Relaxed surfaces of ScVC2 (P63/mmc)

Miller indices refer to the conventional cell with roughly a = 3.3 Å, c = 9.1 Å. A slab's termination, or an adsorbate's site, needn't be the most stable one. Unless it was free, the lattice is the bulk crystal's, which may come from another functional.

A (0001) slab (4 C, 2 Sc and 2 V atoms), relaxed in r2SCAN with the first 4 atoms held:
8
Lattice="3.2765 0 0 -1.6383 2.8376 0 0 0 22.536" pbc="T T F"
C 0 1.892 6.379
V 1.638 0.946 6.879
C 0 1.892 7.872
Sc 0 0 9.277
C 1.638 0.946 10.785
V 0 1.892 11.587
C 1.638 0.946 12.398
Sc 0 0 13.834

A (0001) slab with H added as an adsorbate (16 C, 1 H, 8 Sc and 8 V atoms), relaxed in r2SCAN with the first 16 atoms held:
33
Lattice="6.5531 0 0 -3.2765 5.6751 0 0 0 22.536" pbc="T T F"
C 0 1.892 6.379
C 3.277 1.892 6.379
C -1.638 4.729 6.379
C 1.638 4.729 6.379
V 1.638 0.946 6.879
V 4.915 0.946 6.879
V 0 3.783 6.879
V 3.277 3.783 6.879
C 0 1.892 7.872
C 3.277 1.892 7.872
C -1.638 4.729 7.872
C 1.638 4.729 7.872
Sc 0 0 9.277
Sc 3.277 0 9.277
Sc -1.638 2.838 9.277
Sc 1.638 2.838 9.277
C 1.637 0.946 10.786
C 4.916 0.946 10.786
C 0 3.782 10.786
C 3.277 3.783 10.787
V 0 1.892 11.551
V 3.277 1.896 11.587
V -1.642 4.727 11.587
V 1.642 4.727 11.587
C 1.636 0.947 12.415
C 4.917 0.947 12.415
C 0 3.781 12.415
C 3.277 3.783 12.417
Sc 0 0.036 13.833
Sc 3.277 0 13.808
Sc -1.607 2.82 13.833
Sc 1.607 2.82 13.833
H 0 1.892 14.801

A (0001) slab with H added as an adsorbate (16 C, 1 H, 8 Sc and 8 V atoms), relaxed in r2SCAN with the first 16 atoms held:
33
Lattice="6.5531 0 0 -3.2765 5.6751 0 0 0 22.536" pbc="T T F"
C 0 1.892 6.379
C 3.277 1.892 6.379
C -1.638 4.729 6.379
C 1.638 4.729 6.379
V 1.638 0.946 6.879
V 4.915 0.946 6.879
V 0 3.783 6.879
V 3.277 3.783 6.879
C 0 1.892 7.872
C 3.277 1.892 7.872
C -1.638 4.729 7.872
C 1.638 4.729 7.872
Sc 0 0 9.277
Sc 3.277 0 9.277
Sc -1.638 2.838 9.277
Sc 1.638 2.838 9.277
C 1.636 0.945 10.775
C 4.917 0.945 10.775
C 0 3.783 10.78
C 3.277 3.786 10.775
V 0 1.877 11.586
V 3.277 1.892 11.6
V -1.651 4.737 11.586
V 1.651 4.737 11.586
C 0 3.783 12.341
C 1.645 0.95 12.415
C 4.908 0.95 12.415
C 3.277 3.776 12.415
Sc 0 0 13.811
Sc -1.604 2.857 13.839
Sc 1.604 2.857 13.839
Sc 0 5.636 13.839
H 0 3.783 14.883

A (0001) slab with Cl added as an adsorbate (16 C, 1 Cl, 8 Sc and 8 V atoms), relaxed in r2SCAN with the first 16 atoms held:
33
Lattice="6.5531 0 0 -3.2765 5.6751 0 0 0 22.536" pbc="T T F"
C 0 1.892 6.379
C 3.277 1.892 6.379
C -1.638 4.729 6.379
C 1.638 4.729 6.379
V 1.638 0.946 6.879
V 4.915 0.946 6.879
V 0 3.783 6.879
V 3.277 3.783 6.879
C 0 1.892 7.872
C 3.277 1.892 7.872
C -1.638 4.729 7.872
C 1.638 4.729 7.872
Sc 0 0 9.277
Sc 3.277 0 9.277
Sc -1.638 2.838 9.277
Sc 1.638 2.838 9.277
C 1.639 0.946 10.766
C 4.915 0.946 10.766
C 0 3.784 10.766
C 3.277 3.784 10.794
V 0 1.892 11.597
V 3.277 1.875 11.591
V -1.624 4.738 11.591
V 1.624 4.738 11.591
C 1.639 0.946 12.429
C 4.915 0.946 12.429
C 0 3.784 12.429
C 3.277 3.784 12.373
Sc 0 0.02 13.836
Sc 3.277 0 13.802
Sc -1.621 2.828 13.836
Sc 1.621 2.828 13.836
Cl 3.277 3.783 15.606

A (0001) slab with Cl added as an adsorbate (16 C, 1 Cl, 8 Sc and 8 V atoms), relaxed in r2SCAN with the first 16 atoms held:
33
Lattice="6.5531 0 0 -3.2765 5.6751 0 0 0 22.536" pbc="T T F"
C 0 1.892 6.379
C 3.277 1.892 6.379
C -1.638 4.729 6.379
C 1.638 4.729 6.379
V 1.638 0.946 6.879
V 4.915 0.946 6.879
V 0 3.783 6.879
V 3.277 3.783 6.879
C 0 1.892 7.872
C 3.277 1.892 7.872
C -1.638 4.729 7.872
C 1.638 4.729 7.872
Sc 0 0 9.277
Sc 3.277 0 9.277
Sc -1.638 2.838 9.277
Sc 1.638 2.838 9.277
C 1.638 0.946 10.792
C 4.915 0.945 10.79
C 0.001 3.784 10.79
C 3.276 3.784 10.79
V 0.001 1.891 11.582
V 3.276 1.891 11.582
V -1.638 4.731 11.582
V 1.638 4.729 11.567
C 1.638 0.946 12.419
C 4.915 0.944 12.427
C 0.002 3.785 12.428
C 3.275 3.785 12.427
Sc 0.015 0.009 13.834
Sc 3.261 0.01 13.834
Sc -1.638 2.838 13.806
Sc 1.639 2.819 13.834
Cl 1.638 4.729 15.597
